Relaxed structures from a DFT study of an N dangling bond (backed by three Ga) near the interface of Al2O3 on GaN(0001)

They can include metastable forms and reference structures, such as a clean host or a free molecule. Learned potentials proposed many of the starting structures, and made any amorphous part.

A reaction's end (Al52Ga75H5N75O79, net moment 1 μB), relaxed in r2SCAN:
286
Lattice="11.4785 0 0 -0.4415 11.47 0 -0.3313 -0.3754 23.6772" pbc="T T T"
N 7.873 5.499 0.036
N 8.743 2.457 0.11
N 2.533 3.999 0.083
N 10.962 4.782 0.129
N 0.805 10.115 0.056
N 6.545 0.174 0.233
N 0.341 1.692 0.193
N 4.764 6.264 0.169
N 6.972 8.557 0.15
N 3.914 9.364 0.191
N 1.722 7.032 0.287
N 10.052 7.833 0.287
N 9.159 10.892 0.283
Ga 5.168 1.488 0.674
Ga 2.167 2.189 0.704
Ga 7.361 3.741 0.674
Ga 10.476 3.006 0.774
Ga 4.32 4.469 0.754
Ga 1.232 5.22 0.822
Ga 9.584 6.006 0.802
Ga 6.57 6.751 0.771
Ga 3.513 7.574 0.838
Ga 0.359 8.357 0.815
Ga 5.68 9.83 0.829
Ga 2.561 10.633 0.752
Ga 10.966 11.347 0.804
Ga 8.304 0.734 0.855
Ga 8.693 9.085 0.884
N 5.193 1.443 2.665
N 2.12 2.2 2.675
N 10.508 2.971 2.724
N 7.404 3.73 2.675
N 4.315 4.49 2.716
N 6.541 6.787 2.732
N 2.552 10.622 2.714
N 10.96 11.375 2.745
N 8.295 0.692 2.78
N 1.235 5.257 2.757
N 9.622 6.015 2.752
N 3.453 7.564 2.769
N 0.367 8.328 2.758
N 8.734 9.091 2.807
N 5.659 9.856 2.764
Ga 3.441 0.937 3.347
Ga 5.649 3.215 3.335
Ga 6.515 0.186 3.37
Ga 0.361 1.697 3.364
Ga 8.733 2.485 3.374
Ga 2.559 3.972 3.368
Ga 10.947 4.747 3.393
Ga 7.85 5.499 3.362
Ga 4.776 6.27 3.365
Ga 1.683 7.042 3.394
Ga 10.071 7.803 3.386
Ga 6.967 8.568 3.407
Ga 3.881 9.359 3.379
Ga 0.804 10.11 3.399
Ga 9.186 10.884 3.401
N 6.525 0.179 5.319
N 3.431 0.934 5.305
N 0.354 1.69 5.32
N 8.747 2.467 5.329
N 5.651 3.221 5.295
N 2.548 3.979 5.324
N 10.949 4.745 5.345
N 7.857 5.513 5.313
N 4.768 6.286 5.316
N 1.672 7.039 5.342
N 10.071 7.804 5.337
N 6.974 8.585 5.349
N 3.875 9.354 5.328
N 0.791 10.102 5.343
N 9.191 10.878 5.348
Ga 4.324 4.495 5.93
Ga -0.08 -0.088 5.993
Ga 8.295 0.678 5.965
Ga 5.194 1.445 5.952
Ga 2.111 2.197 5.978
Ga 10.515 2.959 5.983
Ga 7.414 3.735 5.955
Ga 1.232 5.257 5.989
Ga 9.618 6.021 5.968
Ga 6.539 6.792 5.953
Ga 3.44 7.564 5.953
Ga 0.352 8.317 5.988
Ga 8.754 9.088 5.975
Ga 5.643 9.867 5.963
Ga 2.551 10.626 5.976
N -0.068 -0.1 7.948
N 8.298 0.665 7.917
N 5.181 1.447 7.897
N 2.102 2.195 7.938
N 10.524 2.947 7.943
N 7.42 3.735 7.904
N 4.32 4.507 7.873
N 9.614 6.017 7.917
N 6.548 6.81 7.896
N 3.432 7.569 7.901
N 0.353 8.308 7.94
N 8.772 9.086 7.924
N 5.638 9.879 7.909
N 2.539 10.625 7.924
N 1.223 5.256 7.96
Ga 8.743 2.447 8.544
Ga 5.64 3.23 8.508
Ga 2.577 3.974 8.543
Ga 4.774 6.297 8.489
Ga 6.984 8.613 8.517
Ga 3.869 9.359 8.541
Ga 6.516 0.2 8.56
Ga 3.429 0.927 8.585
Ga 0.354 1.664 8.63
Ga 10.91 4.744 8.58
Ga 7.849 5.524 8.559
Ga 1.683 7.052 8.576
Ga 10.072 7.784 8.586
Ga 0.796 10.079 8.613
Ga 9.2 10.876 8.578
N 5.636 3.251 10.434
N 4.785 6.318 10.411
N 6.993 8.663 10.448
N 6.49 0.248 10.508
N 3.404 0.922 10.54
N 8.745 2.449 10.481
N 2.606 3.972 10.503
N 7.82 5.53 10.52
N 10.075 7.75 10.539
N 3.858 9.371 10.481
N 9.221 10.883 10.524
N 0.35 1.631 10.625
N 10.881 4.74 10.555
N 1.702 7.026 10.559
N 0.807 10.016 10.576
Ga 7.397 3.716 11.05
Ga 1.23 5.213 11.003
Ga 10.481 2.925 11.141
Ga 4.381 4.556 11.069
Ga 6.515 6.865 11.069
Ga 3.493 7.583 11.088
Ga 8.778 9.106 11.09
Ga 5.637 9.919 11.063
Ga 8.285 0.665 11.179
Ga 5.148 1.521 11.175
Ga 2.128 2.21 11.2
Ga 2.543 10.608 11.206
Ga 9.54 6.017 11.274
Ga 0.344 8.235 11.252
Ga -0.507 11.267 11.296
H 8.32 0.609 12.712
O 1.114 5.028 12.836
O 6.585 7.381 12.832
O 4.78 1.951 12.948
O 7.321 3.368 12.874
O 4.775 4.784 12.912
O 3.877 7.504 12.891
O 9.076 8.96 12.919
O 5.336 9.991 12.878
O 1.84 2.451 13.038
O 10.403 3.003 13.079
O 9.039 6.13 13.132
O -0.246 10.705 13.089
O 2.561 10.834 13.089
O 0.23 7.854 13.16
Al 5.608 3.318 13.742
Al 8.142 7.67 13.659
Al 0.519 3.588 13.789
Al 5.296 8.376 13.806
Al 8.735 2.902 13.88
Al 4.024 6.063 13.921
Al 0.842 6.378 13.934
Al 4.168 10.886 13.94
Al 10.57 9.199 14.067
Al 1.135 11.141 14.298
Al 2.86 2.402 14.511
O 8.657 1.332 14.748
O -0.282 5.234 14.826
O 2.424 6.202 14.77
O 6.966 8.62 14.849
Al 9.345 5.736 14.913
O 5.537 0.469 15.004
O 4.122 3.611 14.992
O 4.249 9.415 14.975
O 5.084 6.855 15.059
O 9.655 7.627 15.098
O 3.048 0.748 15.215
O 0.418 0.786 15.162
O 6.65 2.979 15.224
O 8.981 4.016 15.179
O 0.716 9.632 15.23
O 9.443 10.243 15.211
Al 10.146 0.498 15.363
O 1.371 3.143 15.353
Al 7.025 1.174 15.585
O 7.528 5.94 15.641
Al 7.96 9.639 15.938
Al 6.503 7.317 16.121
Al 7.464 4.221 16.283
Al 4.501 0.842 16.494
Al 2.414 6.492 16.519
Al 0.632 1.966 16.625
Al -0.163 5.056 16.631
O 7.256 11.095 16.552
Al 4.348 3.968 16.723
Al 4.067 9.157 16.665
O 10.331 1.422 16.843
O 9.725 5.825 16.942
O 0.744 6.479 16.93
O 2.578 8.219 16.851
Al 0.977 9.122 16.891
Al 9.624 7.613 17.018
O 7.971 8.269 17.076
O 6.148 1.441 17.201
O 3.818 2.372 17.276
O 5.329 8.053 17.344
O 5.927 4.528 17.367
O 3.237 5.219 17.417
O 10.769 8.91 17.434
O -0.016 3.535 17.49
O 3.975 10.757 17.455
O 8.506 3.819 17.765
Al 9.57 2.46 18.016
Al 7.151 0.372 18.073
O 1.512 1.395 18.118
O 1.558 9.868 18.475
Al 9.061 5.36 18.683
O 8.492 1.199 18.755
Al 3.298 2.321 18.962
O 9.694 7.218 18.984
Al 5.079 7.68 19.06
Al 10.265 9.311 19.119
Al 1.528 -0.016 19.217
Al 5.897 4.639 19.196
O 5.905 10.802 19.245
O 2.136 3.68 19.344
O 8.671 10.131 19.332
O -0.634 11.025 19.314
Al 0.315 3.465 19.372
O 10.722 4.958 19.4
Al 2.936 5.32 19.375
O 4.655 6.015 19.426
O 3.755 8.82 19.408
Al 4.093 10.66 19.355
O 10.565 2.199 19.5
O 1.687 6.644 19.466
O 3.395 0.608 19.603
Al 1.95 8.452 19.639
Al 9.857 0.507 19.674
O 4.806 3.277 19.669
O 7.542 5.208 19.703
Al -0.191 6.659 19.778
O 6.505 8.098 19.934
Al 7.109 9.695 19.862
O 0.115 8.493 20.061
O 1.579 -0.284 21.144
O 6.723 2.076 21.344
O 0.538 3.619 21.307
O 3.049 5.135 21.309
O 3.992 10.631 21.326
O 9.313 0.637 21.407
O 2.07 8.68 21.445
O 5.814 4.773 21.531
O 10.735 6.269 21.509
O 3.405 2.287 21.555
Al 5.238 2.941 21.552
O 8.959 3.847 21.579
Al 7.612 5.14 21.645
O 7.227 9.771 21.633
Al 3.166 0.456 21.676
O 8.032 6.931 21.727
O 4.839 7.645 21.745
O 9.997 9.292 21.703
Al 0.471 9.572 21.774
Al 8.337 2.13 21.897
Al 2.236 3.641 21.87
Al 10.604 4.488 21.928
Al 6.641 8.073 21.886
Al 4.487 5.898 21.982
Al 3.684 9.013 22.013
Al 9.651 7.541 22.131
Al 8.749 10.492 22.142
H 0.255 7.76 22.387
H -0.01 1.291 22.849
H 6.248 -0.229 22.889
H 1.443 6.64 22.945
N 3.103 0.512 23.653
N 5.266 2.868 23.651

A reaction's end (Al52Ga75H5N75O79, net moment 1 μB), relaxed in HSE06:
286
Lattice="11.4785 0 0 -0.4415 11.47 0 -0.3313 -0.3754 23.6772" pbc="T T T"
N 7.861 5.504 0.045
N 0.788 10.093 0.04
N 8.737 2.46 0.117
N 2.521 4.012 0.079
N 10.953 4.789 0.131
N 6.534 0.179 0.239
N 0.333 1.694 0.198
N 4.744 6.272 0.172
N 6.954 8.564 0.156
N 3.899 9.369 0.189
N 1.674 7.074 0.316
N 10.037 7.841 0.294
N 9.152 10.895 0.283
Ga 5.155 1.491 0.675
Ga 2.155 2.2 0.705
Ga 7.351 3.745 0.674
Ga 2.54 10.632 0.745
Ga 10.47 3.013 0.776
Ga 4.308 4.475 0.753
Ga 1.221 5.245 0.818
Ga 9.575 6.01 0.806
Ga 6.555 6.757 0.774
Ga 3.481 7.581 0.833
Ga 0.329 8.37 0.849
Ga 5.661 9.836 0.832
Ga 10.962 11.344 0.801
Ga 8.296 0.736 0.854
Ga 8.676 9.092 0.888
N 5.182 1.449 2.666
N 2.11 2.208 2.675
N 10.498 2.978 2.726
N 7.393 3.735 2.676
N 4.303 4.496 2.716
N 6.528 6.793 2.734
N 2.536 10.628 2.71
N 10.95 11.381 2.743
N 8.285 0.697 2.78
N 1.224 5.264 2.757
N 9.611 6.021 2.756
N 3.438 7.57 2.768
N 0.346 8.34 2.782
N 8.718 9.098 2.81
N 5.644 9.862 2.767
Ga 3.429 0.942 3.344
Ga 5.637 3.222 3.333
Ga 6.504 0.192 3.369
Ga 0.351 1.703 3.361
Ga 8.723 2.49 3.372
Ga 2.547 3.98 3.367
Ga 10.937 4.754 3.393
Ga 7.838 5.504 3.361
Ga 4.761 6.278 3.363
Ga 1.669 7.05 3.396
Ga 10.052 7.809 3.397
Ga 6.952 8.574 3.407
Ga 3.865 9.364 3.378
Ga 0.792 10.12 3.408
Ga 9.176 10.89 3.401
N 6.515 0.185 5.318
N 3.422 0.939 5.304
N 0.345 1.696 5.319
N 8.738 2.473 5.328
N 5.641 3.228 5.294
N 2.538 3.986 5.324
N 10.94 4.752 5.345
N 7.846 5.52 5.313
N 4.757 6.292 5.316
N 1.661 7.045 5.345
N 10.058 7.81 5.345
N 6.963 8.591 5.349
N 3.864 9.361 5.328
N 9.182 10.884 5.348
N 0.782 10.11 5.35
Ga 5.184 1.451 5.949
Ga 4.313 4.502 5.928
Ga 11.388 -0.08 5.995
Ga 8.286 0.685 5.962
Ga 2.102 2.203 5.976
Ga 10.507 2.965 5.98
Ga 7.404 3.741 5.952
Ga 1.223 5.263 5.989
Ga 9.608 6.026 5.968
Ga 6.529 6.798 5.952
Ga 3.43 7.57 5.953
Ga 0.342 8.324 5.988
Ga 8.742 9.095 5.976
Ga 5.632 9.873 5.96
Ga 2.542 10.633 5.977
N -0.076 -0.093 7.949
N 8.292 0.672 7.914
N 5.173 1.453 7.895
N 2.095 2.202 7.936
N 10.518 2.954 7.94
N 7.412 3.742 7.901
N 4.311 4.513 7.871
N 9.606 6.022 7.918
N 6.54 6.816 7.895
N 3.425 7.575 7.902
N 0.346 8.314 7.941
N 8.763 9.093 7.925
N 5.631 9.884 7.906
N 2.531 10.631 7.924
N 1.216 5.262 7.96
Ga 8.736 2.456 8.537
Ga 5.633 3.236 8.503
Ga 2.569 3.98 8.542
Ga 4.767 6.301 8.488
Ga 6.976 8.619 8.514
Ga 3.862 9.366 8.538
Ga 6.51 0.205 8.553
Ga 3.421 0.934 8.582
Ga 0.347 1.671 8.629
Ga 10.903 4.75 8.578
Ga 7.841 5.53 8.556
Ga 1.675 7.058 8.574
Ga 10.064 7.79 8.583
Ga 0.789 10.085 8.612
Ga 9.193 10.882 8.576
N 5.63 3.258 10.428
N 4.782 6.321 10.411
N 6.989 8.67 10.445
N 6.487 0.252 10.499
N 3.397 0.929 10.536
N 8.74 2.46 10.473
N 2.599 3.979 10.502
N 7.813 5.536 10.518
N 10.07 7.755 10.537
N 3.852 9.378 10.477
N 9.217 10.889 10.524
N 0.344 1.638 10.625
N 10.875 4.747 10.552
N 1.698 7.031 10.558
N 0.803 10.02 10.576
Ga 7.39 3.722 11.047
Ga 1.223 5.219 11.002
Ga 10.474 2.932 11.14
Ga 4.376 4.559 11.069
Ga 6.512 6.874 11.066
Ga 3.491 7.59 11.08
Ga 8.774 9.111 11.088
Ga 5.631 9.926 11.057
Ga 8.281 0.677 11.164
Ga 5.147 1.524 11.162
Ga 2.122 2.217 11.2
Ga 0.339 8.238 11.25
Ga 2.539 10.616 11.204
Ga 9.534 6.023 11.269
Ga -0.509 11.271 11.293
H 8.321 0.643 12.704
O 1.096 5.032 12.833
O 6.59 7.393 12.829
O 4.798 1.935 12.935
O 7.315 3.372 12.869
O 4.762 4.775 12.918
O 3.89 7.512 12.88
O 9.081 8.964 12.916
O 5.332 9.999 12.873
O 1.839 2.462 13.039
O 10.395 3.006 13.076
O 9.036 6.139 13.13
O -0.243 10.707 13.089
O 2.558 10.838 13.09
O 0.229 7.853 13.16
Al 5.602 3.304 13.74
Al 8.147 7.676 13.658
Al 0.51 3.591 13.785
Al 5.301 8.388 13.8
Al 8.722 2.904 13.88
Al 4.035 6.078 13.909
Al 0.838 6.378 13.937
Al 4.166 10.895 13.936
Al 10.574 9.204 14.063
Al 1.132 11.135 14.303
Al 2.84 2.397 14.523
O 8.657 1.333 14.746
O -0.288 5.233 14.823
O 2.434 6.2 14.75
O 6.973 8.625 14.845
Al 9.339 5.741 14.909
O 5.534 0.471 15.006
O 4.124 3.578 14.997
O 4.256 9.423 14.969
O 5.088 6.868 15.053
O 9.645 7.627 15.098
O 3.045 0.745 15.216
O 0.42 0.782 15.169
O 6.658 2.977 15.218
O 8.972 4.024 15.173
O 0.71 9.625 15.231
O 9.448 10.248 15.208
Al 10.148 0.503 15.362
O 1.356 3.142 15.352
Al 7.025 1.173 15.581
O 7.528 5.945 15.657
Al 7.969 9.64 15.931
Al 6.506 7.327 16.116
Al 7.467 4.223 16.282
Al 4.503 0.839 16.493
Al 2.427 6.49 16.499
O 7.262 11.094 16.545
Al 0.627 1.971 16.629
Al -0.158 5.065 16.625
Al 4.354 3.949 16.722
Al 4.072 9.159 16.657
O 10.332 1.44 16.833
O 2.588 8.217 16.837
O 9.732 5.826 16.949
O 0.752 6.496 16.881
Al 0.974 9.09 16.884
Al 9.617 7.609 17.017
O 7.971 8.278 17.074
O 6.153 1.434 17.195
O 3.82 2.36 17.286
O 5.331 8.059 17.343
O 5.928 4.511 17.366
O 3.239 5.21 17.4
O 10.767 8.899 17.434
O -0.009 3.552 17.497
O 3.978 10.753 17.456
O 8.512 3.819 17.765
Al 9.568 2.458 18.018
Al 7.153 0.363 18.064
O 1.504 1.392 18.117
O 1.546 9.851 18.47
O 8.5 1.183 18.747
Al 9.067 5.357 18.688
Al 3.3 2.319 18.972
O 9.694 7.218 18.987
Al 5.071 7.687 19.057
Al 10.271 9.303 19.116
Al 1.528 -0.022 19.204
Al 5.9 4.639 19.192
O 5.907 10.803 19.245
O 2.134 3.677 19.339
Al 2.948 5.311 19.346
O -0.634 11.019 19.316
Al 0.311 3.471 19.374
O 10.72 4.963 19.424
O 4.66 6.016 19.401
O 1.69 6.646 19.431
O 3.744 8.819 19.418
O 8.681 10.12 19.366
Al 4.09 10.656 19.354
O 10.563 2.2 19.497
O 3.389 0.6 19.596
Al 1.94 8.451 19.643
Al 9.86 0.505 19.68
O 4.809 3.279 19.669
O 7.544 5.204 19.702
Al -0.208 6.663 19.815
O 6.482 8.114 19.945
Al 7.108 9.699 19.874
O 0.108 8.489 20.082
O 1.574 -0.274 21.137
O 0.534 3.632 21.306
O 3.105 5.088 21.275
O 3.977 10.626 21.324
O 9.313 0.635 21.411
O 6.723 2.093 21.354
O 3.4 2.28 21.547
O 5.817 4.777 21.533
O 10.687 6.301 21.535
O 2.036 8.678 21.459
Al 5.234 2.951 21.554
O 8.957 3.852 21.589
H 1.467 6.26 21.593
O 7.236 9.767 21.642
Al 3.16 0.455 21.677
Al 7.606 5.136 21.65
O 7.99 6.932 21.734
O 4.817 7.644 21.747
O 10.022 9.266 21.743
Al 0.47 9.6 21.767
Al 8.336 2.135 21.907
Al 2.234 3.637 21.864
Al 10.598 4.513 21.926
Al 6.614 8.082 21.894
Al 4.494 5.895 21.99
Al 3.658 9.012 22.012
Al 9.596 7.536 22.148
Al 8.761 10.483 22.141
H 6.239 -0.228 22.897
H -0.021 1.299 22.857
H 1.339 6.704 22.963
N 3.088 0.516 23.655
N 5.254 2.873 23.655

A reaction's end (Al52Ga75H5N75O79, net moment 1 μB), relaxed in HSE06:
286
Lattice="11.4785 0 0 -0.4415 11.47 0 -0.3313 -0.3754 23.6772" pbc="T T T"
N 7.861 5.504 0.045
N 0.788 10.093 0.04
N 8.737 2.46 0.117
N 2.521 4.012 0.078
N 10.953 4.789 0.13
N 6.534 0.178 0.238
N 0.333 1.694 0.198
N 4.743 6.272 0.172
N 6.953 8.564 0.156
N 3.899 9.369 0.189
N 1.674 7.074 0.316
N 10.037 7.841 0.294
N 9.152 10.895 0.282
Ga 5.155 1.49 0.675
Ga 2.155 2.2 0.704
Ga 7.351 3.744 0.674
Ga 2.539 10.632 0.745
Ga 10.47 3.013 0.776
Ga 4.307 4.474 0.753
Ga 1.221 5.245 0.817
Ga 9.575 6.01 0.805
Ga 6.554 6.757 0.774
Ga 3.48 7.581 0.833
Ga 0.329 8.37 0.848
Ga 5.661 9.836 0.832
Ga 10.961 11.344 0.801
Ga 8.296 0.735 0.854
Ga 8.676 9.092 0.887
N 5.181 1.449 2.666
N 2.11 2.208 2.675
N 10.498 2.978 2.726
N 7.392 3.735 2.676
N 4.303 4.496 2.715
N 6.528 6.793 2.733
N 2.536 10.627 2.71
N 10.95 11.381 2.742
N 8.285 0.697 2.78
N 1.224 5.264 2.756
N 9.611 6.021 2.756
N 3.438 7.569 2.768
N 0.346 8.34 2.781
N 8.718 9.097 2.809
N 5.643 9.861 2.767
Ga 3.429 0.941 3.344
Ga 5.637 3.221 3.333
Ga 6.504 0.192 3.369
Ga 0.35 1.703 3.361
Ga 8.723 2.49 3.372
Ga 2.547 3.98 3.367
Ga 10.937 4.754 3.393
Ga 7.838 5.504 3.361
Ga 4.761 6.278 3.363
Ga 1.669 7.05 3.396
Ga 10.052 7.809 3.396
Ga 6.952 8.574 3.407
Ga 3.865 9.364 3.378
Ga 0.792 10.12 3.408
Ga 9.176 10.89 3.401
N 6.515 0.185 5.318
N 3.421 0.939 5.303
N 0.345 1.696 5.319
N 8.738 2.473 5.327
N 5.641 3.227 5.294
N 2.538 3.985 5.324
N 10.939 4.752 5.345
N 7.846 5.519 5.313
N 4.757 6.292 5.315
N 1.661 7.045 5.344
N 10.059 7.81 5.344
N 6.963 8.591 5.349
N 3.864 9.36 5.327
N 0.782 10.11 5.35
N 9.182 10.884 5.348
Ga 5.184 1.451 5.948
Ga 4.313 4.502 5.928
Ga 11.388 -0.081 5.994
Ga 8.286 0.684 5.962
Ga 2.102 2.203 5.975
Ga 10.506 2.965 5.98
Ga 7.404 3.741 5.951
Ga 1.222 5.263 5.989
Ga 9.607 6.026 5.968
Ga 6.529 6.798 5.952
Ga 3.43 7.569 5.953
Ga 0.342 8.324 5.988
Ga 8.742 9.095 5.976
Ga 5.632 9.873 5.96
Ga 2.542 10.633 5.977
N -0.076 -0.093 7.949
N 8.292 0.672 7.914
N 5.173 1.453 7.894
N 2.095 2.201 7.935
N 10.518 2.953 7.94
N 7.412 3.742 7.9
N 4.311 4.513 7.871
N 9.606 6.022 7.917
N 6.539 6.815 7.895
N 3.425 7.575 7.902
N 0.346 8.314 7.941
N 8.763 9.093 7.924
N 5.631 9.883 7.906
N 2.531 10.631 7.924
N 1.215 5.261 7.96
Ga 8.736 2.456 8.537
Ga 5.633 3.236 8.502
Ga 2.569 3.98 8.541
Ga 4.767 6.301 8.488
Ga 6.976 8.618 8.513
Ga 3.862 9.366 8.537
Ga 6.51 0.205 8.552
Ga 3.421 0.934 8.582
Ga 0.347 1.671 8.628
Ga 10.903 4.75 8.577
Ga 7.841 5.53 8.556
Ga 1.675 7.057 8.574
Ga 10.064 7.79 8.583
Ga 0.789 10.085 8.611
Ga 9.193 10.882 8.576
N 5.63 3.258 10.428
N 4.782 6.321 10.41
N 6.989 8.67 10.444
N 6.487 0.252 10.499
N 3.397 0.929 10.536
N 8.74 2.46 10.472
N 2.599 3.979 10.502
N 7.813 5.536 10.517
N 10.07 7.755 10.536
N 3.852 9.378 10.477
N 9.217 10.888 10.523
N 0.344 1.638 10.624
N 10.875 4.747 10.551
N 1.698 7.031 10.557
N 0.803 10.02 10.576
Ga 7.39 3.722 11.046
Ga 1.223 5.218 11.001
Ga 10.473 2.932 11.139
Ga 4.376 4.559 11.068
Ga 6.512 6.874 11.066
Ga 3.491 7.59 11.08
Ga 8.774 9.111 11.087
Ga 5.631 9.926 11.057
Ga 8.281 0.677 11.164
Ga 5.147 1.524 11.161
Ga 2.122 2.217 11.2
Ga 0.339 8.238 11.249
Ga 2.539 10.616 11.204
Ga 9.534 6.023 11.268
Ga -0.51 11.272 11.292
H 8.321 0.643 12.703
O 1.095 5.032 12.832
O 6.59 7.393 12.828
O 4.799 1.935 12.935
O 7.315 3.372 12.868
O 4.762 4.775 12.917
O 3.89 7.512 12.88
O 9.081 8.964 12.916
O 5.333 9.999 12.872
O 1.839 2.462 13.04
O 10.394 3.006 13.076
O 9.036 6.138 13.13
O -0.242 10.707 13.088
O 2.559 10.838 13.09
O 0.229 7.853 13.16
Al 5.601 3.303 13.739
Al 8.148 7.676 13.658
Al 0.509 3.591 13.784
Al 5.301 8.387 13.8
Al 8.722 2.904 13.879
Al 4.035 6.078 13.908
Al 0.838 6.378 13.936
Al 4.167 10.895 13.934
Al 10.574 9.204 14.062
Al 1.132 11.136 14.303
Al 2.838 2.398 14.524
O 8.656 1.333 14.746
O 2.434 6.2 14.749
O -0.289 5.233 14.822
O 6.972 8.625 14.845
Al 9.339 5.741 14.909
O 5.532 0.471 15.005
O 4.123 3.578 14.997
O 4.257 9.423 14.969
O 5.088 6.867 15.052
O 9.645 7.627 15.098
O 3.043 0.746 15.218
O 0.419 0.783 15.168
O 6.657 2.977 15.218
O 8.972 4.024 15.172
O 0.71 9.626 15.231
O 9.448 10.248 15.208
Al 10.146 0.503 15.361
O 1.354 3.143 15.352
Al 7.024 1.173 15.58
O 7.528 5.945 15.657
Al 7.969 9.64 15.93
Al 6.506 7.327 16.115
Al 7.466 4.222 16.282
Al 4.502 0.839 16.493
Al 2.427 6.49 16.498
O 7.261 11.093 16.544
Al 0.626 1.971 16.628
Al -0.159 5.065 16.625
Al 4.354 3.949 16.722
Al 4.071 9.159 16.656
O 10.33 1.44 16.832
O 2.588 8.217 16.836
O 9.732 5.825 16.949
O 0.752 6.495 16.881
Al 0.974 9.091 16.883
Al 9.617 7.609 17.016
O 7.971 8.278 17.073
O 6.152 1.433 17.195
O 3.819 2.361 17.287
O 5.33 8.059 17.342
O 5.928 4.511 17.366
O 3.239 5.21 17.399
O 10.767 8.898 17.434
O -0.01 3.551 17.497
O 3.977 10.753 17.456
O 8.511 3.819 17.765
Al 9.566 2.457 18.018
Al 7.152 0.362 18.064
O 1.502 1.391 18.116
O 1.545 9.851 18.47
O 8.499 1.182 18.746
Al 9.066 5.357 18.687
Al 3.302 2.32 18.973
O 9.694 7.217 18.987
Al 5.07 7.687 19.057
Al 10.27 9.302 19.115
Al 1.528 -0.022 19.203
Al 5.9 4.64 19.192
O 5.907 10.802 19.245
O 2.134 3.677 19.339
Al 2.947 5.312 19.344
O -0.634 11.018 19.316
Al 0.311 3.469 19.373
O 10.719 4.962 19.424
O 4.66 6.016 19.401
O 1.689 6.645 19.43
O 3.743 8.819 19.417
O 8.681 10.119 19.366
Al 4.089 10.656 19.353
O 10.562 2.199 19.496
O 3.388 0.601 19.595
Al 1.939 8.451 19.643
Al 9.859 0.504 19.679
O 4.809 3.279 19.67
O 7.544 5.204 19.702
Al -0.209 6.663 19.814
O 6.482 8.113 19.945
Al 7.108 9.699 19.873
O 0.108 8.489 20.081
O 1.574 -0.275 21.137
O 0.534 3.63 21.305
O 3.104 5.088 21.275
O 3.976 10.626 21.323
O 9.313 0.635 21.411
O 6.723 2.093 21.354
O 3.4 2.28 21.546
O 5.816 4.777 21.533
O 10.687 6.301 21.535
O 2.036 8.676 21.459
Al 5.235 2.951 21.555
O 8.957 3.852 21.588
Al 7.606 5.136 21.65
H 1.47 6.241 21.594
O 7.235 9.766 21.642
Al 3.16 0.455 21.676
O 7.99 6.932 21.734
O 4.817 7.644 21.747
O 10.021 9.266 21.743
Al 0.47 9.6 21.767
Al 8.336 2.135 21.907
Al 2.233 3.636 21.864
Al 10.598 4.513 21.925
Al 6.614 8.082 21.894
Al 4.494 5.895 21.99
Al 3.657 9.011 22.011
Al 9.596 7.536 22.148
Al 8.761 10.483 22.141
H 6.239 -0.229 22.897
H -0.022 1.298 22.857
H 1.34 6.702 22.962
N 3.088 0.516 23.654
N 5.254 2.873 23.654
